Relaxed surfaces of LaCu3Ru4O12 (Im-3)

Miller indices refer to the conventional cell with roughly a = 7.4 Å. A slab's termination, or an adsorbate's site, needn't be the most stable one. Unless it was free, the lattice is the bulk crystal's, which may come from another functional.

A (211) slab (12 Cu, 4 La, 48 O and 16 Ru atoms, net moment 1.3 μB), relaxed in PBEsol with the first 32 atoms held:
80
Lattice="6.4274 0 0 0 10.496 0 0 0 28.5234" pbc="T T F"
O 2.718 8.886 12.021
O 2.054 6.153 12.302
O 4.373 4.543 12.418
O 4.197 0.705 12.543
Ru 1.071 2.624 12.481
Cu 4.285 2.624 12.481
Ru 1.071 7.872 12.481
Cu 4.285 7.872 12.481
O 0.088 9.591 12.659
O 5.852 6.858 12.941
O 0.575 4.343 13.348
O 2.718 2.516 13.589
O 0.088 1.61 13.88
La 2.142 0 13.996
Ru 5.356 0 13.996
Cu 2.142 5.248 13.996
Ru 5.356 5.248 13.996
O 4.197 8.886 14.112
O 1.567 7.98 14.403
O 3.71 6.153 14.644
O 4.86 3.638 15.05
O 4.197 0.905 15.332
O 0.088 9.791 15.448
Cu 0 2.624 15.511
Ru 3.214 2.624 15.511
Cu 0 7.872 15.511
Ru 3.214 7.872 15.511
O 6.339 5.953 15.573
O 2.231 4.343 15.689
O 1.567 1.61 15.971
O 2.718 9.591 16.378
O 4.86 7.764 16.619
O 5.523 1.582 7.757
O 1.931 1.557 7.922
La 3.793 10.469 7.984
O 6.001 9.33 8.211
O 3.657 8.051 8.436
Ru 0.523 0.457 8.468
O 0.526 3.586 9.054
Cu 2.126 2.662 9.431
O 2.015 9.844 9.426
Ru 5.508 2.487 9.468
Cu 2.091 7.87 9.461
Ru 5.225 8.095 9.506
O 2.134 5.972 9.647
O 4.554 4.385 9.714
O 3.706 1.595 9.861
O 4.802 9.789 10.297
O 0.506 7.755 10.517
O 4.448 6.853 10.846
Cu 6.404 0.08 10.948
La 0.092 5.226 10.875
Ru 3.299 5.249 10.893
Ru 3.15 0.03 11.003
O 2.107 3.638 11.067
O 5.857 2.674 11.406
O 1.539 0.952 11.602
La 4.336 5.246 16.97
Ru 1.109 5.306 17.037
O 2.348 6.847 16.965
Ru 1.053 0.044 17.136
Cu 4.257 0.003 17.071
O 6.311 3.702 17.082
O 3.74 2.645 17.426
O 5.841 0.892 17.733
O 0.724 8.915 18.255
Ru 5.429 2.633 18.447
O 2.346 4.53 18.357
O 6.348 6.183 18.379
Ru 5.461 8.002 18.437
O 2.054 0.772 18.485
Cu 2.13 2.617 18.521
Cu 2.424 8.093 18.567
O 4.271 9.41 18.599
O 3.905 7.064 19.402
O 0.536 2.813 19.527
O 4.72 4.305 19.53
Cu 0.124 4.772 19.9
Ru 3.172 5.416 19.88
O 1.659 5.277 20.775

A (100) slab (9 Cu, 3 La, 36 O and 12 Ru atoms, net moment 0.9 μB), relaxed in PBEsol with the first 20 atoms held:
60
Lattice="7.4218 0 0 0 7.4218 0 0 0 25.4922" pbc="T T F"
Cu 0 0 11.531
Cu 3.711 0 11.531
O 2.43 1.434 11.531
O 4.991 1.434 11.531
Cu 0 3.711 11.531
La 3.711 3.711 11.531
O 2.43 5.988 11.531
O 4.991 5.988 11.531
O 1.434 3.711 12.811
O 5.988 3.711 12.811
O 0 1.28 12.965
O 0 6.141 12.965
Ru 1.855 1.855 13.386
Ru 5.566 1.855 13.386
Ru 1.855 5.566 13.386
Ru 5.566 5.566 13.386
O 3.711 2.43 13.808
O 3.711 4.991 13.808
O 2.277 0 13.961
O 5.145 0 13.961
La 7.409 0 7.789
O 1.418 2.384 7.814
Cu 0.041 3.711 7.811
O 1.418 5.038 7.814
O 6.268 2.252 7.876
O 6.268 5.169 7.876
Cu 2.881 3.711 8.122
Cu 3.688 0 8.375
O 1.987 0 8.911
O 5.398 0 8.873
O 3.725 2.374 9.231
O 3.725 5.048 9.231
Ru 5.603 1.905 9.631
Ru 5.603 5.517 9.631
Ru 1.786 1.851 9.706
Ru 1.786 5.57 9.706
O 7.402 1.273 10.088
O 7.402 6.149 10.088
O 1.449 3.711 10.314
O 5.952 3.711 10.302
Cu 7.418 3.711 15.147
O 1.241 2.287 15.199
O 6.174 2.289 15.202
O 1.241 5.135 15.199
O 6.174 5.133 15.202
Cu 3.71 0 15.327
La 7.418 0 15.325
Cu 3.71 3.711 15.265
O 3.71 2.347 16.63
O 3.71 5.075 16.63
O 2.24 0 16.66
O 5.182 0 16.657
Ru 1.826 1.981 17.029
Ru 5.593 1.983 17.03
Ru 1.826 5.441 17.029
Ru 5.593 5.439 17.03
O 7.42 1.436 17.442
O 7.42 5.986 17.442
O 1.59 3.711 17.674
O 5.823 3.711 17.685

A (310) slab (15 Cu, 5 La, 60 O and 20 Ru atoms, net moment 3.8 μB), relaxed in PBEsol with the first 36 atoms held:
100
Lattice="7.4218 0 0 -3.7109 11.7348 0 0 0 27.3748" pbc="T T F"
O -1.28 5.414 11.527
O 1.28 5.414 11.527
O -1.434 10.603 11.745
O 1.434 10.603 11.745
O 0 2.939 11.753
O 3.711 6.823 11.835
Cu 0 1.173 12.514
Cu 3.711 1.173 12.514
Ru -1.855 7.041 12.514
Ru 1.855 7.041 12.514
O 0 7.259 13.193
O 2.277 3.479 13.282
O 5.145 3.479 13.282
O 3.711 11.143 13.275
O -2.43 8.668 13.501
O 2.43 8.668 13.501
La 0 4.694 13.687
Cu 3.711 4.694 13.687
Ru -1.855 10.561 13.687
Ru 1.855 10.561 13.687
O 2.43 0.72 13.874
O 4.991 0.72 13.874
O 2.277 5.909 14.092
O 5.145 5.909 14.092
O 0 9.979 14.099
O 0 2.129 14.182
Ru 1.855 2.347 14.861
Ru 5.566 2.347 14.861
Cu 0 8.214 14.861
Cu 3.711 8.214 14.861
O 3.711 2.565 15.54
O 0 6.449 15.622
O -2.277 10.52 15.629
O 2.277 10.52 15.629
O 1.28 3.974 15.848
O 6.141 3.974 15.848
O 3.2 3.986 7.226
Ru 2.061 4.864 8.214
Cu 0.082 10.386 8.161
O -0.035 8.61 8.336
O 5.998 1.138 8.677
O 1.456 1.186 8.688
O 1.327 6.414 8.821
La 3.874 2.378 8.942
O -1.412 6.423 8.887
Cu -0.022 2.327 9.012
Ru -1.842 8.16 9.072
Ru 1.74 8.246 9.058
O 3.734 0.04 9.311
O 3.646 7.619 9.279
O -2.228 10.057 9.273
O 2.39 10.069 9.28
O 1.4 3.584 9.422
O 6.006 3.533 9.459
Ru 1.825 0.009 10.079
Ru 5.613 0.01 10.137
Cu -0.075 5.868 10.109
Cu 3.652 5.865 10.092
O 3.723 4.077 10.766
O 0.013 0.153 10.874
O -1.429 8.214 10.989
O 1.396 8.2 10.976
O 2.439 1.605 11.129
O 5.033 1.614 11.186
Ru 1.873 3.511 11.338
Ru 5.584 3.514 11.321
La 3.71 9.398 11.328
Cu -0.005 9.411 11.399
Ru 1.886 5.859 16.043
Cu 3.708 11.708 15.973
Ru -1.846 5.863 16.064
La 0 11.72 16.071
O -2.409 7.746 16.182
O 2.445 7.731 16.226
O 5.97 1.142 16.392
O 1.424 1.164 16.397
O 0.006 9.207 16.511
O 3.728 5.289 16.643
Cu -0.079 3.51 17.245
Ru 1.937 9.332 17.196
Ru -1.915 9.356 17.177
Cu 3.675 3.473 17.31
O -1.441 5.913 17.941
O 1.434 5.843 17.973
O 3.722 9.398 17.972
O 3.641 1.704 18.131
O -1.39 10.985 18.229
O 1.364 11.017 18.2
Ru 1.7 1.087 18.337
Ru 5.666 1.187 18.324
O 5.981 2.972 18.428
Cu -0.013 7.067 18.381
O 1.292 2.969 18.534
La 3.904 7.068 18.477
O -1.35 8.365 18.817
O 1.346 8.363 18.813
O -0.048 0.686 18.851
Cu 0.018 9.844 18.998
Ru 2.1 4.496 19.126
O 3.231 5.383 20.117

A (110) slab (6 Cu, 2 La, 24 O and 8 Ru atoms, net moment 0.8 μB), relaxed in PBEsol with the first 16 atoms held:
40
Lattice="6.4274 0 0 -2.1425 6.0598 0 0 0 25.4312" pbc="T T F"
O 1.567 3.437 11.241
Ru 1.071 1.515 11.349
Cu 4.285 1.515 11.349
Cu 0 4.545 11.349
Ru 3.214 4.545 11.349
O -1.567 5.653 11.458
O -0.575 1.975 12.363
O 2.231 5.944 12.363
O 2.054 1.337 13.068
O 3.71 3.678 13.068
O -0.088 4.607 13.269
La 0 0 13.973
Ru 3.214 0 13.973
Ru -1.071 3.03 13.973
Cu 2.142 3.03 13.973
O 4.373 1.452 14.678
O 1.642 0.605 7.828
O 4.262 4.31 7.828
O 4.114 1.636 8.074
Cu -2.103 6.032 8.641
La 2.187 2.999 8.744
Ru 3.159 0.078 8.783
Ru 5.264 3.055 8.783
O 0.148 4.44 9.383
O 0.117 1.692 9.57
O 2.729 5.385 9.57
O 2.729 1.093 10.373
O 4.164 3.123 10.373
O 0.595 2.358 14.832
O 2.26 4.713 14.832
O 2.042 0.158 15.617
O 4.817 4.082 15.617
Cu 4.28 1.518 16.619
Ru 1.043 1.661 16.576
Ru 3.066 4.522 16.576
Cu -0.026 4.563 16.621
O 5.857 0.403 16.671
O 2.751 2.599 16.836
O 0.034 2.894 17.462
O 1.568 5.063 17.462

A (310) slab (15 Cu, 5 La, 60 O and 20 Ru atoms, net moment 6.4 μB), relaxed in PBEsol with the first 40 atoms held:
100
Lattice="7.4218 0 0 -3.7109 11.7348 0 0 0 27.2923" pbc="T T F"
Ru 1.855 0 11.753
Ru 5.566 0 11.753
Cu 0 5.867 11.753
Cu 3.711 5.867 11.753
O 0 0.218 12.431
O 3.711 4.102 12.514
O -1.434 8.173 12.521
O 1.434 8.173 12.521
O 2.43 1.627 12.739
O 4.991 1.627 12.739
Ru 1.855 3.52 12.926
Ru 5.566 3.52 12.926
Cu 0 9.388 12.926
La 3.711 9.388 12.926
O -1.28 5.414 13.113
O 1.28 5.414 13.113
O 0 2.939 13.338
O -1.434 10.603 13.331
O 1.434 10.603 13.331
O 3.711 6.823 13.421
Cu 0 1.173 14.099
Cu 3.711 1.173 14.099
Ru -1.855 7.041 14.099
Ru 1.855 7.041 14.099
O 0 7.259 14.778
O 2.277 3.479 14.868
O 5.145 3.479 14.868
O 3.711 11.143 14.861
O -2.43 8.668 15.086
O 2.43 8.668 15.086
La 0 4.694 15.273
Cu 3.711 4.694 15.273
Ru -1.855 10.561 15.273
Ru 1.855 10.561 15.273
O 2.43 0.72 15.46
O 4.991 0.72 15.46
O 2.277 5.909 15.678
O 5.145 5.909 15.678
O 0 9.979 15.685
O 0 2.129 15.768
O 0 1.66 7.792
O 2.246 5.887 7.924
O 5.176 5.887 7.924
O -2.332 11.152 8.193
O 2.332 11.152 8.193
Ru 1.725 1.193 8.344
Ru 5.697 1.193 8.344
La 0 7.03 8.267
Cu 3.711 7.037 8.294
O 3.711 0.665 8.536
O 2.215 3.044 8.515
O 5.207 3.044 8.515
O 0 4.736 8.594
O -2.281 8.217 8.709
O 2.281 8.217 8.709
Ru 1.858 4.701 9.315
Ru 5.564 4.701 9.315
Cu 3.711 10.552 9.317
Cu 0 10.66 9.354
O 0 8.842 9.932
O 3.711 4.859 10.073
O 1.428 1.235 10.271
O 5.994 1.235 10.271
O -1.294 6.32 10.399
O 1.294 6.32 10.399
Ru -1.862 8.225 10.545
Ru 1.862 8.225 10.545
La 3.711 2.394 10.575
Cu 0 2.44 10.67
O -2.426 10.121 10.747
O 2.426 10.121 10.747
O 1.404 3.66 11.006
O 6.018 3.66 11.006
O 3.711 7.647 11.029
O 0 11.597 11.085
Ru 1.861 2.327 16.422
Ru 5.561 2.327 16.422
Cu 3.711 8.224 16.369
Cu 0 8.238 16.467
O 3.711 2.383 17.255
O -2.22 10.642 17.267
O 2.22 10.642 17.267
O 0 6.515 17.408
O 1.341 4.035 17.474
O 6.081 4.035 17.474
O -2.288 7.855 17.545
O 2.288 7.855 17.545
La 3.711 0.029 17.596
Ru -1.896 5.997 17.628
Ru 1.896 5.997 17.628
Cu 0 0.096 17.669
O 1.355 1.391 18.089
O 6.067 1.391 18.089
Cu 3.711 4.018 18.052
Cu 0 2.873 18.271
O 3.711 5.762 18.415
Ru -1.945 9.301 18.708
Ru 1.945 9.301 18.708
O 0 9.615 19.015
O 3.711 9.372 19.404

A (301) slab (15 Cu, 5 La, 60 O and 20 Ru atoms, net moment 3.6 μB), relaxed in PBEsol with the first 37 atoms held:
100
Lattice="7.4218 0 0 3.7109 11.7348 0 0 0 27.0016" pbc="T T F"
O 1.434 0.405 11.517
O 5.988 0.405 11.517
Ru 1.855 2.347 11.559
Ru 5.566 2.347 11.559
O 2.277 4.289 11.6
O 5.145 4.289 11.6
Cu 3.711 8.214 11.559
Cu 7.422 8.214 11.559
O 6.141 9.574 12.012
O 8.702 9.574 12.012
O 7.422 2.759 12.141
O 3.711 6.546 12.514
Cu 0 0 12.732
La 3.711 0 12.732
Ru 1.855 5.867 12.732
Ru 5.566 5.867 12.732
O 7.422 5.189 12.951
O 3.711 8.976 13.324
O 2.43 2.16 13.452
O 4.991 2.16 13.452
Cu 3.711 3.52 13.906
Cu 7.422 3.52 13.906
O 5.988 7.446 13.864
O 8.855 7.446 13.864
Ru 5.566 9.388 13.906
Ru 9.277 9.388 13.906
O 5.145 11.33 13.947
O 9.699 11.33 13.947
O 2.43 4.881 14.359
O 4.991 4.881 14.359
O 7.422 9.8 14.488
O 7.422 1.852 14.861
Ru 1.855 1.173 15.079
Ru 5.566 1.173 15.079
La 3.711 7.041 15.079
Cu 7.422 7.041 15.079
O 3.711 0.495 15.298
O 7.422 3.631 7.735
O 3.711 2.748 8.127
La 3.711 9.677 8.132
Ru 1.837 3.388 8.183
Ru 5.585 3.388 8.183
O 7.422 6.409 8.73
O 5.02 11.51 8.734
O 9.823 11.51 8.734
Cu 7.422 9.028 8.836
O 2.418 5.102 8.851
O 5.004 5.102 8.851
O 5.671 8.913 9.037
O 9.172 8.913 9.037
Cu 3.711 1.156 9.126
Cu 7.422 1.044 9.195
Ru 5.566 6.856 9.281
Ru 9.277 6.856 9.281
O 1.246 2.407 9.724
O 6.176 2.407 9.724
O 3.711 7.417 9.696
O 7.422 11.227 10.019
Cu 3.711 4.669 10.283
La 7.422 4.642 10.423
Ru 5.553 10.579 10.386
Ru 9.29 10.579 10.386
O 3.711 9.88 10.603
O 3.711 1.941 11.008
O 6.15 6.864 11.136
O 8.694 6.864 11.136
O 7.422 4.281 15.679
O 5.019 9.171 15.791
O 9.825 9.171 15.791
O 5.935 6.632 16.243
O 8.909 6.632 16.243
Cu 3.711 10.484 16.151
Cu 7.422 10.503 16.236
O 2.246 2.687 16.308
O 5.175 2.687 16.308
Ru 1.845 4.659 16.259
Ru 5.576 4.659 16.259
O 1.232 0.123 16.603
O 6.189 0.123 16.603
O 3.711 4.958 16.843
O 7.422 8.747 17.034
Cu 3.711 2.223 17.548
Ru 5.619 8.191 17.534
Ru 9.224 8.191 17.534
O 3.711 7.577 17.63
La 7.422 2.443 17.708
O 7.422 11.245 17.95
O 6.126 4.501 18.09
O 8.718 4.501 18.09
O 5.275 9.765 18.415
O 9.568 9.765 18.415
Ru 5.539 11.601 18.408
Ru 9.305 11.601 18.408
Cu 7.422 5.813 18.514
Cu 3.711 5.869 18.502
O 2.285 1.642 18.682
O 5.137 1.642 18.682
O 6.031 7.014 18.869
O 8.813 7.014 18.869
O 7.422 0.338 19.012
